Relaxed structures from a DFT study of interstitial Cu at the 30° Shockley partial in Si (Fd-3m)

They can include metastable forms and reference structures, such as a clean host or a free molecule. Learned potentials proposed many of the starting structures, and made any amorphous part.

The defect in the dipole's cell (CuSi576, charge -3), relaxed in r2SCAN:
577
Lattice="20.5541 -18.8822 0.9265 19.5229 18.8822 -0.7957 0 0 15.3992" pbc="T T T"
Si 11.984 9.032 -0.323
Si 27.561 9.82 -0.262
Si 16.488 5.889 -0.159
Si 25.374 6.667 -0.175
Si 25.355 9.017 -0.185
Si 14.222 9.818 -0.212
Si 14.246 12.187 -0.193
Si 16.542 3.532 -0.089
Si 23.215 3.529 -0.071
Si 23.162 5.881 -0.129
Si 18.714 6.668 -0.13
Si 18.696 9.025 -0.147
Si 20.921 9.806 -0.14
Si 20.932 12.163 -0.113
Si 23.153 12.947 -0.135
Si 16.491 12.959 -0.127
Si 16.549 15.318 -0.057
Si 23.191 15.303 -0.069
Si 21.008 2.738 -0.049
Si 18.794 16.109 -0.027
Si 12.382 -0.418 0.148
Si 18.911 -0.403 0.085
Si 14.552 0.386 0.076
Si 21.115 0.384 0.066
Si 19.049 -2.755 0.189
Si 12.428 -2.785 0.275
Si 25.756 -2.742 0.258
Si 28.081 -6.66 0.403
Si 10.287 -6.04 0.439
Si 10.287 -3.73 0.441
Si 30.311 -3.441 0.447
Si 30.313 -5.83 0.502
Si 8.046 -6.731 0.558
Si 5.876 -2.777 0.672
Si 32.569 -2.69 0.798
Si 5.955 -0.396 0.847
Si 3.791 0.406 0.936
Si 39.548 -0.407 1.058
Si 37.359 0.397 1.095
Si 32.766 -0.338 1.213
Si 4.067 2.761 1.161
Si 6.336 3.527 1.244
Si 6.379 5.893 1.32
Si 33.099 3.584 1.408
Si 33.126 5.928 1.472
Si 8.627 6.651 1.516
Si 28.692 6.717 1.617
Si 28.681 9.053 1.639
Si 10.87 9.848 1.575
Si 9.191 -0.627 1.721
Si 10.95 2.691 1.676
Si 30.886 2.873 1.676
Si 13.128 5.879 1.674
Si 26.496 5.892 1.74
Si 15.346 9.034 1.725
Si 24.246 9.796 1.749
Si 13.172 3.517 1.76
Si 26.531 3.539 1.801
Si 19.831 5.88 1.803
Si 15.358 6.672 1.75
Si 22.049 6.663 1.797
Si 22.028 9.016 1.782
Si 17.579 9.812 1.774
Si 24.249 12.146 1.773
Si 17.598 12.172 1.801
Si 19.829 12.954 1.821
Si 24.471 0.39 1.947
Si 17.67 2.741 1.858
Si 24.333 2.743 1.857
Si 19.886 3.525 1.865
Si 19.881 15.311 1.89
Si 22.109 16.105 1.879
Si 15.597 -0.407 2.047
Si 22.266 -0.403 1.982
Si 28.806 -0.378 1.969
Si 11.251 0.366 2.045
Si 17.8 0.388 2.008
Si 17.966 -16.119 2.083
Si 20.19 -15.324 2.072
Si 20.24 -12.967 2.149
Si 20.177 -3.541 2.122
Si 15.729 -2.76 2.138
Si 22.393 -2.756 2.127
Si 15.816 -12.171 2.196
Si 22.47 -12.182 2.168
Si 15.82 -9.821 2.23
Si 22.487 -9.823 2.201
Si 18.036 -9.035 2.196
Si 24.719 -9.043 2.249
Si 18.016 -6.682 2.188
Si 24.707 -6.681 2.229
Si 13.572 -5.914 2.249
Si 20.233 -5.896 2.179
Si 13.531 -3.561 2.201
Si 26.894 -3.526 2.225
Si 11.383 -9.072 2.35
Si 26.936 -5.888 2.304
Si 9.172 -2.888 2.332
Si 29.116 -2.703 2.309
Si 30.857 0.609 2.323
Si 29.197 -9.849 2.4
Si 11.375 -6.733 2.375
Si 31.439 -6.651 2.459
Si 6.939 -5.96 2.501
Si 6.962 -3.621 2.547
Si 33.684 -5.882 2.644
Si 33.723 -3.511 2.71
Si 7.259 0.361 2.697
Si 35.999 -2.762 2.798
Si 2.719 -0.408 2.854
Si 0.529 0.397 2.9
Si 36.257 -0.405 3.003
Si 34.077 0.392 3.095
Si 7.482 2.703 3.151
Si 34.181 2.766 3.294
Si 32.019 6.7 3.418
Si 9.752 3.433 3.534
Si 9.752 5.825 3.472
Si 11.984 9.033 3.526
Si 29.753 3.701 3.583
Si 29.777 6.011 3.55
Si 11.985 6.652 3.573
Si 14.22 9.825 3.637
Si 27.574 9.809 3.589
Si 14.312 2.732 3.724
Si 27.622 2.762 3.736
Si 16.484 5.884 3.691
Si 23.17 5.881 3.72
Si 18.71 6.666 3.72
Si 25.382 6.671 3.672
Si 18.696 9.023 3.701
Si 25.36 9.021 3.664
Si 20.921 9.807 3.709
Si 14.238 12.197 3.656
Si 20.938 12.164 3.735
Si 23.162 12.948 3.713
Si 16.484 12.961 3.726
Si 21.013 2.739 3.801
Si 16.536 3.525 3.763
Si 23.22 3.527 3.78
Si 16.536 15.322 3.798
Si 23.212 15.306 3.776
Si 18.78 16.107 3.827
Si 18.949 -0.401 3.924
Si 25.509 -0.399 3.925
Si 21.152 0.386 3.904
Si 27.681 0.398 3.869
Si 21.277 -16.117 3.99
Si 16.872 -15.322 4.03
Si 23.52 -15.325 4.02
Si 19.056 -2.755 4.037
Si 14.444 0.383 3.955
Si 16.911 -12.966 4.105
Si 23.577 -12.966 4.096
Si 19.132 -12.179 4.083
Si 19.144 -9.823 4.117
Si 21.368 -9.039 4.123
Si 21.349 -6.683 4.111
Si 16.903 -5.901 4.114
Si 23.574 -5.901 4.139
Si 16.849 -3.548 4.062
Si 23.519 -3.545 4.074
Si 12.421 -2.781 4.131
Si 25.737 -2.746 4.114
Si 12.233 -0.435 4.052
Si 25.819 -12.19 4.163
Si 12.504 -9.848 4.244
Si 25.844 -9.822 4.187
Si 14.71 -9.041 4.165
Si 14.693 -6.691 4.162
Si 28.082 -9.037 4.299
Si 28.086 -6.658 4.253
Si 10.244 -5.92 4.296
Si 10.229 -3.559 4.304
Si 30.332 -3.446 4.291
Si 8.043 -6.728 4.411
Si 30.322 -5.834 4.35
Si 5.918 -2.796 4.513
Si 32.615 -2.72 4.644
Si 6.136 -0.434 4.635
Si 3.929 0.388 4.74
Si 30.888 0.605 4.777
Si 39.483 -0.406 4.939
Si 32.961 -0.39 5.015
Si 37.285 0.395 4.992
Si 4.088 2.753 5
Si 6.351 3.517 5.077
Si 33.116 3.604 5.247
Si 6.387 5.886 5.161
Si 33.131 5.941 5.324
Si 30.913 2.86 5.405
Si 8.632 6.648 5.36
Si 10.87 9.846 5.425
Si 10.924 2.676 5.542
Si 13.12 5.869 5.526
Si 28.689 6.714 5.512
Si 28.681 9.052 5.509
Si 13.157 3.502 5.614
Si 26.488 5.896 5.597
Si 15.352 6.665 5.599
Si 22.05 6.662 5.643
Si 15.344 9.029 5.571
Si 22.028 9.015 5.631
Si 17.579 9.808 5.621
Si 24.245 9.794 5.598
Si 24.245 12.143 5.626
Si 17.601 12.168 5.645
Si 28.95 -0.355 5.738
Si 17.673 2.742 5.706
Si 24.323 2.744 5.719
Si 19.888 3.526 5.715
Si 26.519 3.544 5.655
Si 19.833 5.881 5.651
Si 19.832 12.953 5.666
Si 19.889 15.31 5.732
Si 22.119 16.106 5.718
Si 17.823 0.39 5.83
Si 24.425 0.39 5.844
Si 17.945 -16.119 5.942
Si 20.177 -15.323 5.928
Si 15.629 -0.408 5.853
Si 22.234 -0.405 5.862
Si 20.233 -12.966 6.002
Si 15.819 -12.165 6.047
Si 22.464 -12.179 6.021
Si 18.036 -9.034 6.048
Si 18.013 -6.681 6.041
Si 20.23 -5.897 6.031
Si 13.537 -3.565 6.049
Si 20.172 -3.543 5.975
Si 15.734 -2.761 5.98
Si 22.386 -2.758 5.981
Si 11.103 0.346 5.993
Si 15.82 -9.816 6.082
Si 22.486 -9.819 6.052
Si 24.719 -9.037 6.1
Si 24.712 -6.675 6.078
Si 13.577 -5.917 6.091
Si 26.908 -3.512 6.07
Si 29.14 -2.688 6.144
Si 29.198 -9.852 6.248
Si 11.384 -9.078 6.174
Si 11.379 -6.739 6.175
Si 26.944 -5.879 6.151
Si 31.436 -6.654 6.313
Si 9.146 -2.876 6.308
Si 6.932 -5.963 6.356
Si 6.945 -3.625 6.426
Si 33.682 -5.891 6.507
Si 33.72 -3.522 6.586
Si 2.777 -0.406 6.648
Si 7.105 0.391 6.646
Si 35.986 -2.763 6.662
Si 0.582 0.396 6.706
Si 36.153 -0.399 6.913
Si 9.153 -0.623 6.962
Si 33.944 0.417 7.027
Si 7.456 2.721 7.02
Si 34.15 2.779 7.158
Si 9.745 5.83 7.326
Si 32.022 6.709 7.273
Si 9.738 3.443 7.39
Si 29.844 3.542 7.409
Si 29.821 5.902 7.397
Si 11.982 6.652 7.424
Si 11.985 9.031 7.375
Si 27.562 9.819 7.439
Si 16.488 5.89 7.539
Si 25.373 6.668 7.526
Si 25.355 9.017 7.515
Si 14.224 9.814 7.485
Si 14.249 12.181 7.504
Si 14.325 2.733 7.571
Si 27.648 2.763 7.569
Si 16.542 3.533 7.612
Si 23.211 3.529 7.635
Si 23.161 5.881 7.573
Si 18.714 6.668 7.569
Si 18.696 9.025 7.551
Si 20.92 9.806 7.559
Si 20.932 12.163 7.585
Si 23.153 12.947 7.563
Si 16.493 12.955 7.572
Si 16.553 15.314 7.644
Si 23.193 15.303 7.628
Si 25.604 -0.396 7.747
Si 27.808 0.415 7.663
Si 21.004 2.739 7.655
Si 18.798 16.105 7.672
Si 21.289 -16.119 7.831
Si 12.385 -0.418 7.848
Si 18.907 -0.402 7.787
Si 14.555 0.386 7.776
Si 21.109 0.385 7.768
Si 16.856 -15.323 7.892
Si 23.53 -15.327 7.858
Si 23.582 -12.968 7.939
Si 19.128 -12.18 7.936
Si 16.841 -3.545 7.915
Si 23.526 -3.539 7.921
Si 19.047 -2.755 7.889
Si 16.905 -12.966 7.96
Si 25.825 -12.197 8.007
Si 19.144 -9.823 7.968
Si 25.845 -9.827 8.033
Si 14.705 -9.042 8.018
Si 21.369 -9.038 7.974
Si 14.683 -6.692 8.015
Si 21.354 -6.681 7.961
Si 16.894 -5.899 7.966
Si 23.579 -5.897 7.988
Si 12.428 -2.785 7.974
Si 25.749 -2.745 7.959
Si 12.49 -9.827 8.097
Si 28.082 -9.039 8.147
Si 28.082 -6.66 8.103
Si 10.287 -6.04 8.137
Si 10.287 -3.73 8.139
Si 30.317 -3.442 8.145
Si 30.317 -5.833 8.202
Si 8.045 -6.731 8.257
Si 5.878 -2.775 8.368
Si 32.591 -2.712 8.515
Si 5.964 -0.395 8.539
Si 3.802 0.407 8.626
Si 39.555 -0.409 8.754
Si 37.363 0.395 8.8
Si 4.072 2.762 8.856
Si 6.339 3.527 8.941
Si 32.814 -0.371 8.965
Si 6.38 5.892 9.019
Si 33.108 3.599 9.132
Si 33.128 5.938 9.18
Si 8.628 6.65 9.214
Si 28.695 6.708 9.322
Si 28.683 9.048 9.337
Si 10.871 9.844 9.274
Si 9.192 -0.626 9.417
Si 10.95 2.691 9.376
Si 30.9 2.865 9.382
Si 13.129 5.88 9.374
Si 26.496 5.894 9.441
Si 15.358 6.672 9.45
Si 15.346 9.034 9.425
Si 24.245 9.798 9.448
Si 13.172 3.517 9.459
Si 26.544 3.541 9.501
Si 19.83 5.881 9.503
Si 22.048 6.664 9.497
Si 22.027 9.017 9.481
Si 17.58 9.81 9.473
Si 24.249 12.147 9.471
Si 17.6 12.169 9.5
Si 19.831 12.953 9.519
Si 17.667 2.742 9.56
Si 24.341 2.745 9.557
Si 19.883 3.527 9.567
Si 19.886 15.309 9.59
Si 22.113 16.105 9.576
Si 15.597 -0.405 9.748
Si 22.256 -0.403 9.687
Si 28.819 -0.377 9.655
Si 11.252 0.366 9.744
Si 17.799 0.39 9.71
Si 24.457 0.391 9.653
Si 17.965 -16.119 9.787
Si 20.192 -15.324 9.772
Si 20.24 -12.967 9.849
Si 20.176 -3.541 9.822
Si 15.729 -2.759 9.839
Si 22.391 -2.755 9.827
Si 15.817 -12.165 9.903
Si 22.47 -12.183 9.868
Si 15.82 -9.816 9.932
Si 22.487 -9.823 9.901
Si 18.037 -9.033 9.897
Si 24.719 -9.043 9.948
Si 18.016 -6.681 9.888
Si 24.707 -6.681 9.928
Si 13.572 -5.913 9.949
Si 20.232 -5.895 9.879
Si 13.531 -3.56 9.901
Si 26.893 -3.527 9.922
Si 11.383 -9.069 10.05
Si 26.936 -5.889 10.003
Si 9.172 -2.887 10.03
Si 29.117 -2.703 10.005
Si 30.888 0.598 9.966
Si 29.197 -9.851 10.099
Si 11.374 -6.731 10.074
Si 31.441 -6.657 10.159
Si 6.938 -5.956 10.198
Si 6.962 -3.617 10.245
Si 33.692 -5.904 10.348
Si 33.737 -3.541 10.419
Si 7.26 0.362 10.395
Si 36.008 -2.773 10.502
Si 2.738 -0.409 10.541
Si 0.555 0.397 10.587
Si 36.294 -0.418 10.718
Si 34.128 0.383 10.813
Si 7.482 2.703 10.85
Si 34.202 2.761 11.003
Si 32.022 6.71 11.124
Si 9.752 3.433 11.234
Si 9.752 5.825 11.172
Si 11.984 9.033 11.227
Si 29.804 3.692 11.292
Si 29.785 6.005 11.255
Si 11.985 6.653 11.273
Si 14.222 9.82 11.34
Si 27.573 9.814 11.283
Si 14.311 2.733 11.425
Si 27.653 2.765 11.428
Si 16.483 5.885 11.391
Si 23.17 5.883 11.419
Si 18.709 6.667 11.42
Si 25.382 6.673 11.372
Si 18.695 9.024 11.402
Si 25.36 9.023 11.362
Si 20.92 9.807 11.409
Si 14.243 12.19 11.363
Si 20.938 12.165 11.435
Si 23.162 12.949 11.412
Si 16.489 12.956 11.426
Si 21.015 2.741 11.499
Si 16.534 3.527 11.464
Si 23.223 3.529 11.477
Si 16.544 15.314 11.503
Si 23.213 15.307 11.475
Si 18.787 16.108 11.526
Si 18.947 -0.399 11.627
Si 25.517 -0.399 11.618
Si 21.149 0.388 11.608
Si 27.692 0.397 11.554
Si 21.287 -16.119 11.685
Si 16.887 -15.321 11.738
Si 23.526 -15.324 11.714
Si 19.056 -2.753 11.737
Si 14.443 0.384 11.656
Si 16.916 -12.965 11.809
Si 23.58 -12.965 11.795
Si 19.136 -12.178 11.784
Si 19.146 -9.821 11.818
Si 21.37 -9.038 11.823
Si 21.351 -6.682 11.811
Si 16.904 -5.898 11.814
Si 23.575 -5.9 11.838
Si 16.85 -3.546 11.762
Si 23.521 -3.544 11.772
Si 12.42 -2.779 11.831
Si 25.738 -2.745 11.812
Si 12.232 -0.434 11.753
Si 25.821 -12.19 11.862
Si 12.505 -9.84 11.945
Si 25.844 -9.823 11.886
Si 14.712 -9.037 11.868
Si 14.694 -6.688 11.862
Si 28.082 -9.038 11.998
Si 28.086 -6.66 11.952
Si 10.243 -5.918 11.995
Si 30.322 -5.838 12.049
Si 10.228 -3.556 12.004
Si 30.331 -3.451 11.987
Si 8.041 -6.724 12.106
Si 5.918 -2.795 12.213
Si 32.62 -2.739 12.337
Si 6.136 -0.432 12.335
Si 3.929 0.389 12.439
Si 30.944 0.585 12.454
Si 39.526 -0.407 12.623
Si 33.006 -0.418 12.713
Si 37.344 0.393 12.68
Si 4.088 2.753 12.698
Si 6.351 3.517 12.776
Si 6.388 5.886 12.861
Si 33.145 3.608 12.956
Si 33.139 5.945 13.021
Si 8.632 6.649 13.06
Si 10.87 9.848 13.126
Si 10.921 2.677 13.243
Si 30.96 2.82 13.152
Si 13.119 5.87 13.227
Si 28.686 6.729 13.202
Si 28.68 9.062 13.202
Si 13.155 3.502 13.314
Si 26.534 3.546 13.348
Si 26.492 5.898 13.295
Si 15.351 6.664 13.3
Si 22.05 6.663 13.342
Si 15.344 9.028 13.275
Si 22.028 9.015 13.33
Si 17.579 9.808 13.323
Si 24.245 9.795 13.298
Si 24.245 12.144 13.326
Si 17.601 12.167 13.348
Si 28.981 -0.358 13.407
Si 17.674 2.743 13.404
Si 24.335 2.746 13.411
Si 19.889 3.527 13.412
Si 19.833 5.881 13.351
Si 19.833 12.953 13.367
Si 19.889 15.311 13.434
Si 22.119 16.106 13.418
Si 17.821 0.391 13.532
Si 24.44 0.392 13.54
Si 17.971 -16.123 13.641
Si 20.191 -15.324 13.623
Si 15.628 -0.406 13.554
Si 22.244 -0.403 13.56
Si 20.239 -12.966 13.701
Si 15.826 -12.161 13.749
Si 22.468 -12.178 13.72
Si 18.04 -9.03 13.748
Si 18.016 -6.678 13.741
Si 20.233 -5.895 13.731
Si 13.538 -3.563 13.749
Si 20.175 -3.541 13.674
Si 15.734 -2.76 13.68
Si 22.39 -2.756 13.68
Si 11.098 0.346 13.694
Si 15.824 -9.813 13.783
Si 22.489 -9.818 13.751
Si 24.721 -9.036 13.799
Si 24.713 -6.673 13.777
Si 13.577 -5.915 13.792
Si 26.945 -5.878 13.85
Si 26.909 -3.512 13.766
Si 29.143 -2.689 13.84
Si 29.198 -9.851 13.948
Si 11.384 -9.072 13.874
Si 11.379 -6.735 13.875
Si 31.437 -6.652 14.014
Si 9.145 -2.875 14.01
Si 6.933 -5.963 14.055
Si 6.944 -3.625 14.126
Si 33.683 -5.886 14.208
Si 33.721 -3.515 14.287
Si 35.994 -2.76 14.357
Si 2.779 -0.406 14.35
Si 0.586 0.396 14.41
Si 7.097 0.391 14.351
Si 36.206 -0.399 14.577
Si 9.148 -0.622 14.665
Si 33.989 0.407 14.716
Si 7.452 2.722 14.722
Si 34.166 2.757 14.861
Si 9.744 5.831 15.026
Si 32.022 6.711 14.968
Si 9.736 3.443 15.091
Si 29.824 3.568 15.112
Si 29.811 5.929 15.088
Si 11.98 6.653 15.124
Cu 31.589 1.353 15.226
Si 14.324 2.733 15.27
Si 27.643 2.768 15.269
Si 25.633 -0.391 15.437
Si 27.85 0.424 15.351
Si 21.292 -16.118 15.531
Si 16.873 -15.325 15.582
Si 23.532 -15.327 15.558
Si 23.584 -12.968 15.639
Si 19.133 -12.177 15.635
Si 16.843 -3.545 15.614
Si 23.531 -3.536 15.62
Si 16.915 -12.968 15.657
Si 25.826 -12.197 15.706
Si 19.149 -9.821 15.667
Si 25.845 -9.827 15.733
Si 14.706 -9.04 15.717
Si 21.372 -9.035 15.673
Si 14.685 -6.691 15.715
Si 21.357 -6.678 15.66
Si 16.895 -5.898 15.665
Si 23.582 -5.894 15.688
Si 12.491 -9.826 15.795
Si 28.082 -9.039 15.847
